Relaxed surfaces of GeGa3As3 (R3)

Miller indices refer to the conventional cell with roughly a = 10.6 Å, c = 9.8 Å. A slab's termination, or an adsorbate's site, needn't be the most stable one. Unless it was free, the lattice is the bulk crystal's, which may come from another functional.

A (41-50) slab (36 As, 36 Ga and 12 Ge atoms), relaxed in r2SCAN with the first 28 atoms held:
84
Lattice="9.8268 0 0 -3.2756 16.223 0 0 0 24.0303" pbc="T T F"
Ga 9.812 0.019 11.016
Ge 6.59 2.318 11.013
Ge 9.026 2.318 11.013
Ga 3.261 4.603 11.016
As 5.729 4.622 11.004
Ga -0.014 6.971 11.039
As 2.454 6.951 11.029
As -0.829 9.275 11.002
Ga 6.536 9.258 11.028
Ga 3.261 11.601 10.984
As 5.729 11.602 11.006
Ga -0.015 13.899 10.996
As 2.447 13.913 11.023
As -0.829 16.211 11.015
Ga 3.261 1.172 12.991
As 5.729 1.173 13.013
Ga -0.015 3.47 13.003
As 2.447 3.484 13.03
As -0.829 5.782 13.022
Ga 6.536 5.813 13.023
Ge 3.314 8.112 13.02
Ge 5.75 8.112 13.02
Ga -0.014 10.397 13.023
As 2.454 10.416 13.011
As -0.822 12.745 13.036
Ga 6.537 12.765 13.046
Ga 3.261 15.052 13.035
As 5.723 15.069 13.009
Ge 2.569 7.169 6.596
As 2.589 0.18 6.769
As 9.116 2.44 6.767
As 5.822 4.736 6.778
As -0.751 9.322 6.814
As 2.545 14.076 6.773
As 5.823 11.715 6.874
Ga 0.269 0.326 7.427
Ga 6.811 2.642 7.449
Ga 3.464 5.002 7.403
Ge 0.286 7.235 7.421
Ga 0.187 14.232 7.42
Ga 6.758 9.537 7.51
Ga 3.458 11.945 7.463
Ga 6.525 5.747 8.901
Ga 3.183 8.062 8.893
Ga 3.227 1.139 8.962
As 5.708 1.133 9.034
Ga -0.032 3.428 8.96
As 2.439 3.468 8.998
As -0.826 5.789 9.015
As 5.662 8.052 9.029
Ga -0.038 10.422 8.956
As 2.424 10.404 9.009
Ge -0.812 12.721 9
Ge 6.581 12.747 8.975
Ga 3.238 15.004 8.951
As 5.712 15.042 9.006
As 8.987 2.291 15.028
As 5.676 4.594 15
As 2.438 6.941 14.997
Ga -0.028 6.95 15.035
As -0.861 9.257 15.039
As 5.701 11.551 15.034
Ge 2.465 13.868 15.023
As -0.825 16.214 15.022
Ga 6.512 2.295 15.127
Ga 3.196 4.571 15.121
Ga 6.485 9.214 15.087
Ga 3.231 11.562 15.114
Ge 0.032 13.905 15.059
Ga 6.529 16.163 15.093
Ga 6.741 6.098 16.546
Ga 3.501 1.522 16.646
Ge 0.296 3.75 16.577
Ga 3.524 8.426 16.61
Ga 0.264 10.745 16.571
Ga 6.734 13.103 16.572
Ga 3.471 15.358 16.615
As -0.733 5.865 17.163
As -0.727 12.91 17.177
As 5.845 1.289 17.261
As 5.841 8.221 17.289
As 2.56 10.53 17.283
As 5.827 15.226 17.262
Ge 2.564 3.684 17.417

A (3-1-24) slab (36 As, 36 Ga and 12 Ge atoms), relaxed in r2SCAN with the first 28 atoms held:
84
Lattice="6.9518 0 0 -2.3215 22.9413 0 0 0 24.0261" pbc="T T F"
As 4.619 0.828 11.004
Ge 4.649 3.288 11.037
As 2.325 4.094 10.995
Ga 2.303 6.577 10.983
As -0.019 7.363 11.005
Ga 0.013 9.807 10.986
As 4.624 10.634 11.011
Ga 4.632 13.113 10.983
As 2.316 13.916 10.995
Ga 2.281 16.367 11.012
As -0.012 17.212 10.993
Ga -0.031 19.663 11
Ge 4.635 20.487 11.02
Ga 4.625 22.916 10.997
As 1.149 0.825 13
Ga 1.13 3.275 13.007
Ge 5.796 4.099 13.026
Ga 5.786 6.529 13.003
As 3.458 7.382 13.01
Ge 3.488 9.842 13.044
As 1.164 10.648 13.001
Ga 1.142 13.131 12.99
As -1.179 13.918 13.011
Ga -1.147 16.361 12.993
As 3.463 17.188 13.017
Ga 3.471 19.667 12.989
As 1.156 20.47 13.001
Ga 1.12 22.921 13.019
Ge -0.274 7.194 6.517
As -0.117 17.11 6.73
As 4.522 0.734 6.782
As 2.199 4.025 6.779
As 4.44 10.62 6.844
As 2.244 13.805 6.795
As 4.481 20.356 6.84
Ga 1.894 6.417 7.352
Ga -0.351 9.494 7.366
Ga 2.002 16.15 7.422
Ga -0.289 19.396 7.429
Ga 4.295 3.066 7.459
Ge 4.366 12.917 7.489
Ga 4.31 22.725 7.477
Ga 5.874 6.658 8.835
Ga 3.502 0.035 8.91
Ga 1.208 3.316 8.899
Ga -1.119 16.41 8.913
As 1.188 0.854 9.021
As 5.816 4.135 9.025
As 3.492 7.346 8.98
Ga 3.433 9.8 8.978
As 1.133 10.638 8.968
Ga 1.168 13.079 8.958
Ge -1.097 13.982 9.015
As 3.492 17.23 9.008
Ge 3.504 19.687 9.005
As 1.184 20.498 9.007
As 4.673 0.858 15.014
As 2.357 4.127 14.978
As 0.011 7.389 15.008
Ge 4.66 10.671 15.038
As 2.332 13.945 14.996
As 0.008 17.197 15.021
Ga -0.014 19.675 15.016
As 4.617 20.462 15.03
Ga -2.278 22.894 15.023
Ga 4.683 3.356 15.072
Ga 2.327 6.596 15.109
Ga 0.007 9.853 15.096
Ga 4.666 13.106 15.093
Ge 2.355 16.41 15.126
Ga 0.837 3.13 16.536
Ge 0.842 22.721 16.522
Ga 5.458 6.34 16.59
Ga 3.162 9.589 16.591
Ga 0.836 12.847 16.591
Ga -1.536 16.138 16.639
Ga 3.141 19.349 16.604
As 1.075 0.749 17.176
As -1.269 13.819 17.247
As 0.998 20.451 17.195
As 5.657 3.994 17.267
As 3.315 7.247 17.268
As 1.03 10.532 17.255
Ge 3.214 17.011 17.384

A (11-20) slab (24 As, 24 Ga and 8 Ge atoms), relaxed in r2SCAN with the first 20 atoms held:
56
Lattice="8.9731 0 0 3.5972 13.4303 0 0 0 24.5809" pbc="T T F"
As 4.473 1.197 10.8
Ga 2.695 2.902 10.792
As 6.271 7.913 10.8
Ga 4.494 9.617 10.792
Ga 5.368 5.757 11.539
Ga 7.167 12.472 11.539
As 7.181 4.091 11.56
As 8.979 10.806 11.56
As 8.082 0.25 12.301
Ga 6.274 1.93 12.28
As 9.88 6.965 12.301
Ga 8.073 8.646 12.28
As 1.79 3.125 13.058
Ga 8.96 4.802 13.088
As 3.589 9.84 13.058
Ga 10.759 11.517 13.088
Ga 0.905 0.988 13.848
As 4.491 6.001 13.845
Ga 2.704 7.703 13.848
As 6.289 12.716 13.845
As 3.887 0.163 6.719
As 6.487 3.057 7.473
As 8.299 9.875 7.515
Ga 2.189 1.211 7.824
Ga 6.775 11.636 8.095
As 9.1 6.065 8.286
As 10.878 12.695 8.321
Ga 4.813 4.355 8.368
Ga 5.521 0.964 8.566
Ga 7.677 7.968 8.818
As 2.825 8.891 9.096
Ga 7.975 4.082 9.216
Ga 9.983 10.561 9.279
As 0.743 2.175 9.407
Ge 10.729 6.895 9.947
Ge 5.368 11.753 10.043
Ge 12.473 13.331 10.02
Ge 3.447 5.135 10.13
As 5.292 2.065 14.574
As 7.034 8.809 14.593
Ga 5.297 10.603 14.646
Ga 3.603 3.874 14.67
Ge 9.729 11.979 15.338
Ge 8.078 4.929 15.411
Ge 6.243 6.594 15.423
Ga 9.024 9.725 15.609
Ge 4.192 0.091 15.74
Ga 7.399 2.597 15.651
As 10.605 7.984 16.104
As 9.227 1.174 16.244
Ga 10.186 5.619 16.395
Ga 11.884 12.342 16.35
Ga 3.794 8.591 16.964
As 4.695 10.813 17.045
As 3.264 4.572 17.079
As 4.891 6.471 17.512

A (01-12) slab (18 As, 18 Ga and 6 Ge atoms), relaxed in r2SCAN with the first 16 atoms held:
42
Lattice="6.9518 0 0 0 10.6205 0 0 0 26.6735" pbc="T T F"
Ge 0.005 5.31 11.036
Ga 1.174 0.745 11.304
As 5.785 1.502 11.639
Ga 6.947 7.568 11.933
As 4.619 8.356 12.261
Ga 5.793 3.808 12.549
As 3.477 4.546 12.864
Ge 4.649 0 13.221
As 2.325 0.763 13.487
Ga 3.442 6.809 13.806
As 1.149 7.599 14.108
Ga 2.303 3.066 14.414
As 6.933 3.786 14.731
Ga 1.13 9.865 15.04
Ge 5.796 0 15.37
Ga 0.013 6.056 15.638
As 6.728 6.794 7.117
As 5.615 3.051 7.713
Ga 1.731 5.527 7.719
Ga 1.03 3.18 8.091
As 4.531 9.893 8.258
Ga 6.608 8.741 8.557
Ge 5.771 5.258 8.857
As 3.516 6.127 9.24
Ga 4.763 1.441 9.38
As 2.418 2.214 9.805
Ga 3.563 8.486 10.017
As 1.195 9.105 10.393
Ga 2.312 4.527 10.736
As 4.644 6.857 15.886
Ga 5.842 2.239 16.345
As 3.518 3.105 16.618
Ga 4.703 9.081 16.979
As 2.305 9.894 17.257
Ge 3.686 5.406 17.589
Ga 1.903 1.657 17.754
As 1.315 6.054 17.757
Ga 0.715 8.349 18.306
As 6.738 2.22 18.688
Ga 6.594 4.647 18.859
As 5.501 8.501 19.255
Ge 4.784 6.07 19.77
